Relaxed structures from a DFT study of a free-standing (010) film of 6 cation layers cut from monoclinic (P21/c) ZrO2; with 1 HCl taken up on each face per 27 Å² cell

They can include metastable forms, forms that only their symmetry keeps from distorting, and reference structures, such as a clean host or a free molecule. Many lattices were held, and may come from another functional. Learned potentials proposed many of the starting structures, and made any amorphous part.

A film (2 Cl, 2 H, 24 O and 12 Zr atoms), relaxed in r2SCAN+rVV10:
40
Lattice="5.1297 0 0 0.84 5.2242 0 0 0 30.8" pbc="T T F"
Cl 3.436 2.227 7.013
H 1.55 4.039 7.662
O 2.968 5 7.875
O 0.848 3.413 7.959
Zr 1.655 1.508 8.718
Zr 4.206 3.821 8.983
O 4.97 1.676 9.563
O 2.737 2.755 10.112
O 2.336 0.178 10.278
O 5.449 4.35 10.611
Zr 3.921 1.121 11.255
Zr 2.073 4.153 11.679
O 0.52 0.852 12.304
O 3.23 2.539 12.69
O 3.669 5.148 12.868
O 0.938 3.474 13.263
Zr 1.68 1.533 13.879
Zr 4.318 3.731 14.308
O 5.034 1.758 14.904
O 2.318 0.125 15.386
O 2.738 2.737 15.414
O 5.454 4.37 15.896
Zr 3.898 1.119 16.492
Zr 2.1 4.146 16.921
O 0.518 0.862 17.537
O 3.249 2.536 17.932
O 3.65 5.151 18.11
O 0.94 3.465 18.496
Zr 1.653 1.541 19.121
Zr 4.342 3.733 19.545
O 5.029 1.738 20.188
O 2.756 2.79 20.522
O 2.317 0.144 20.688
O 5.39 4.288 21.237
Zr 3.786 1.21 21.817
Zr 2.076 4.12 22.082
O 0.428 0.801 22.841
O 2.549 2.389 22.925
H 1.13 1.427 23.138
Cl 3.856 4.84 23.787

A film (2 Cl, 2 H, 24 O and 12 Zr atoms), relaxed in r2SCAN+rVV10:
40
Lattice="5.1297 0 0 0.84 5.2242 0 0 0 30.7" pbc="T T F"
Cl 3.433 2.229 6.979
H 1.546 4.043 7.628
O 2.962 5.003 7.838
O 0.844 3.417 7.923
Zr 1.651 1.511 8.682
Zr 4.201 3.825 8.946
O 4.966 1.68 9.528
O 2.733 2.759 10.076
O 2.332 0.181 10.241
O 5.444 4.353 10.575
Zr 3.918 1.123 11.219
Zr 2.068 4.155 11.643
O 0.517 0.855 12.267
O 3.226 2.54 12.654
O 3.666 5.149 12.829
O 0.935 3.477 13.228
Zr 1.678 1.533 13.843
Zr 4.311 3.73 14.269
O 5.03 1.756 14.863
O 2.317 0.122 15.344
O 2.736 2.734 15.381
O 5.449 4.368 15.859
Zr 3.902 1.114 16.453
Zr 2.09 4.146 16.884
O 0.525 0.862 17.494
O 3.249 2.531 17.898
O 3.651 5.146 18.063
O 0.946 3.459 18.464
Zr 1.672 1.537 19.094
Zr 4.31 3.705 19.482
O 5.025 1.709 20.11
O 2.769 2.768 20.537
O 2.323 0.118 20.637
O 5.404 4.281 21.137
Zr 3.907 1.129 21.775
Zr 2.053 4.2 22.038
O 0.466 0.781 22.713
O 2.501 2.347 22.975
H 1.708 1.76 23.13
Cl 3.923 4.745 23.721

A film (2 Cl, 2 H, 24 O and 12 Zr atoms), relaxed in r2SCAN+rVV10:
40
Lattice="5.1297 0 0 0.84 5.2242 0 0 0 30.9" pbc="T T F"
Cl 3.457 2.339 7.045
H 3.198 4.894 6.977
O 3.213 5.089 7.92
O 0.911 3.412 8.259
Zr 1.65 1.645 8.861
Zr 4.353 3.732 9.157
O 4.956 1.608 9.706
O 2.326 0.134 10.346
O 2.746 2.712 10.283
O 5.422 4.287 10.847
Zr 3.885 1.075 11.41
Zr 2.098 4.148 11.815
O 0.532 0.863 12.417
O 3.237 2.53 12.837
O 3.668 5.144 13.002
O 0.96 3.486 13.432
Zr 1.67 1.534 14.017
Zr 4.323 3.72 14.448
O 5.027 1.746 15.036
O 2.317 0.116 15.517
O 2.739 2.727 15.56
O 5.446 4.359 16.046
Zr 3.892 1.112 16.633
Zr 2.099 4.141 17.058
O 0.519 0.863 17.668
O 3.249 2.532 18.073
O 3.648 5.148 18.247
O 0.941 3.465 18.637
Zr 1.651 1.538 19.259
Zr 4.339 3.73 19.681
O 5.026 1.735 20.324
O 2.754 2.787 20.661
O 2.314 0.141 20.825
O 5.387 4.285 21.375
Zr 3.783 1.208 21.954
Zr 2.072 4.118 22.221
O 0.425 0.8 22.978
O 2.544 2.386 23.064
H 1.128 1.426 23.273
Cl 3.854 4.837 23.923
